Relaxed point defects in ScNiB4 (Pbam)

Each is one defect in a periodic cell, named by the atoms that it adds and removes. Nearby atoms may have rearranged, and its site needn't be the most stable one. Unless it was free, the lattice is the bulk crystal's, which may come from another functional.

One interstitial H atom (B64HNi16Sc16), relaxed in r2SCAN with the lattice free:
97
Lattice="-0.0003 0 6.477 5.7771 0.0012 3.2382 0.0054 22.4401 -16.1925" pbc="T T T"
Ni 0.094 18.632 -12.951
Sc 1.471 21.322 -12.955
B 0.989 17.54 -11.333
B 1.434 19.264 -11.332
B 2.982 20.007 -11.333
B 3.435 21.745 -11.333
B 5.23 21.772 -11.338
Sc 0.049 15.709 -9.713
Sc 2.938 17.943 -9.713
Ni 0.094 18.631 -9.715
Ni 4.313 20.617 -9.716
Sc 1.473 21.315 -9.715
B 0.548 11.907 -8.094
B 2.876 13.493 -8.094
B 0.094 13.646 -8.094
B 1.533 14.57 -8.094
B 3.878 16.112 -8.094
B 2.082 16.193 -8.093
B 0.989 17.539 -8.094
B 4.969 17.459 -8.094
B 4.42 19.082 -8.093
B 1.434 19.261 -8.095
B 2.981 20.007 -8.093
B 5.764 20.157 -8.094
B 3.433 21.744 -8.087
B 5.224 21.77 -8.088
Sc 1.427 10.11 -6.475
Ni 1.424 13.034 -6.475
Ni 2.983 15.019 -6.475
Sc 0.049 15.71 -6.475
Sc 2.937 17.942 -6.475
Ni 4.313 20.62 -6.472
B 1.466 8.056 -4.853
B 3.451 10.566 -4.856
B 0.548 11.906 -4.855
B 2.337 11.88 -4.856
B 2.876 13.494 -4.856
B 0.094 13.646 -4.856
B 4.322 14.39 -4.856
B 1.532 14.571 -4.856
B 3.877 16.113 -4.856
B 2.081 16.194 -4.856
B 4.97 17.46 -4.857
B 4.42 19.083 -4.857
B 5.765 20.156 -4.858
Ni 2.804 7.421 -3.234
Ni 4.364 9.41 -3.237
Sc 1.427 10.11 -3.237
Sc 4.361 12.336 -3.237
Ni 1.424 13.034 -3.237
Ni 2.982 15.02 -3.237
B 0.017 2.259 -1.613
B 1.364 3.351 -1.613
B 0.819 4.979 -1.612
B 1.906 6.333 -1.619
B 3.709 6.25 -1.619
B 4.255 7.874 -1.618
B 1.464 8.056 -1.619
B 5.693 8.798 -1.617
B 2.911 8.95 -1.619
B 5.24 10.537 -1.617
B 3.451 10.564 -1.618
B 2.337 11.879 -1.616
B 4.322 14.389 -1.618
Ni 1.445 1.793 -0.002
Sc 2.82 4.557 -0.011
Sc 5.734 6.736 -0.001
Ni 2.803 7.426 0
Ni 4.364 9.409 0.002
Sc 4.36 12.335 0.002
H 3.58 2.801 0.565
B 0.554 0.653 1.626
B 2.35 0.677 1.625
B 0.018 2.271 1.626
B 1.364 3.364 1.625
B 4.792 4.902 1.625
B 0.829 4.988 1.628
B 1.908 6.335 1.625
B 3.709 6.252 1.629
B 4.255 7.874 1.624
B 5.693 8.8 1.621
B 2.912 8.952 1.621
B 5.239 10.538 1.621
B 2.781 2.417 1.654
B 4.368 3.177 1.652
Sc 4.302 1.128 3.233
Sc 2.856 4.474 3.233
Sc 5.736 6.728 3.238
Ni 1.434 1.789 3.262
Ni 5.725 3.824 3.26
B 2.796 2.426 4.835
B 4.354 3.169 4.834
B 0.545 0.643 4.868
B 2.345 0.683 4.865
B 4.797 4.895 4.865
Sc 4.335 1.049 6.464
Ni 5.718 3.825 6.476
